Relaxed structures from a DFT study of Ag on Ti's site in Ti (P63/mmc)

They can include metastable forms and reference structures, such as a clean host or a free molecule. Learned potentials proposed many of the starting structures, and made any amorphous part.

A periodic cell (AgTi95), relaxed in PBEsol:
96
Lattice="11.6032 0 0 -5.8016 10.0487 0 0 0 13.7671" pbc="T T T"
Ag 0.004 1.676 1.142
Ti 2.909 1.722 1.143
Ti 5.805 1.677 1.142
Ti 8.699 1.722 1.142
Ti -1.491 4.168 1.142
Ti 1.498 4.171 1.142
Ti 4.358 4.19 1.142
Ti 7.253 4.19 1.142
Ti -2.897 6.7 1.143
Ti 0.003 6.674 1.143
Ti 2.905 6.701 1.142
Ti 5.805 6.697 1.141
Ti -4.385 9.184 1.142
Ti -1.469 9.225 1.142
Ti 1.475 9.225 1.143
Ti 4.393 9.186 1.142
Ti 1.462 0.831 3.447
Ti 4.352 0.842 3.437
Ti 7.258 0.842 3.438
Ti 10.146 0.835 3.447
Ti 0.005 3.364 3.448
Ti 5.805 3.357 3.437
Ti -1.449 5.857 3.438
Ti 1.456 5.859 3.438
Ti 4.36 5.86 3.437
Ti 7.249 5.86 3.437
Ti -2.902 8.377 3.438
Ti 0.003 8.374 3.416
Ti 2.91 8.377 3.437
Ti 2.92 3.36 3.467
Ti 8.689 3.36 3.466
Ti 5.805 8.356 3.466
Ti 0.005 1.677 5.663
Ti 2.898 1.669 5.737
Ti 5.805 1.68 5.729
Ti 8.711 1.669 5.738
Ti -1.439 4.185 5.738
Ti 1.447 4.187 5.739
Ti 4.358 4.19 5.737
Ti 7.253 4.19 5.736
Ti -2.9 6.699 5.728
Ti 0.003 6.705 5.724
Ti 2.907 6.7 5.728
Ti 5.805 6.697 5.737
Ti -4.345 9.22 5.739
Ti -1.441 9.21 5.725
Ti 1.449 9.209 5.723
Ti 4.353 9.222 5.737
Ti 1.439 0.847 8.025
Ti 4.356 0.833 8.025
Ti 7.253 0.832 8.025
Ti 10.173 0.848 8.025
Ti 0.004 3.334 8.026
Ti 5.806 3.347 8.025
Ti 2.909 3.352 8.026
Ti 8.701 3.353 8.026
Ti -1.443 5.866 8.026
Ti 1.45 5.868 8.026
Ti 4.351 5.865 8.025
Ti 7.259 5.865 8.026
Ti -2.891 8.377 8.026
Ti 0.004 8.374 8.025
Ti 2.9 8.379 8.026
Ti 5.805 8.37 8.026
Ti 2.898 1.669 10.314
Ti 5.805 1.68 10.324
Ti 8.712 1.668 10.313
Ti -1.439 4.185 10.314
Ti 1.446 4.186 10.314
Ti 4.358 4.19 10.315
Ti 7.252 4.19 10.315
Ti -2.9 6.698 10.323
Ti 0.003 6.706 10.328
Ti 2.907 6.7 10.323
Ti 5.804 6.697 10.315
Ti -4.345 9.22 10.314
Ti -1.44 9.209 10.329
Ti 1.448 9.208 10.328
Ti 4.353 9.222 10.314
Ti 0.004 1.676 10.387
Ti 1.463 0.833 12.604
Ti 4.351 0.842 12.614
Ti 7.258 0.841 12.613
Ti 10.147 0.835 12.604
Ti 0.004 3.363 12.605
Ti 2.921 3.36 12.586
Ti 5.805 3.358 12.614
Ti 8.688 3.36 12.584
Ti -1.449 5.857 12.614
Ti 1.456 5.859 12.614
Ti 4.359 5.859 12.613
Ti 7.25 5.86 12.614
Ti -2.902 8.375 12.614
Ti 0.004 8.374 12.635
Ti 2.91 8.378 12.614
Ti 5.805 8.356 12.585
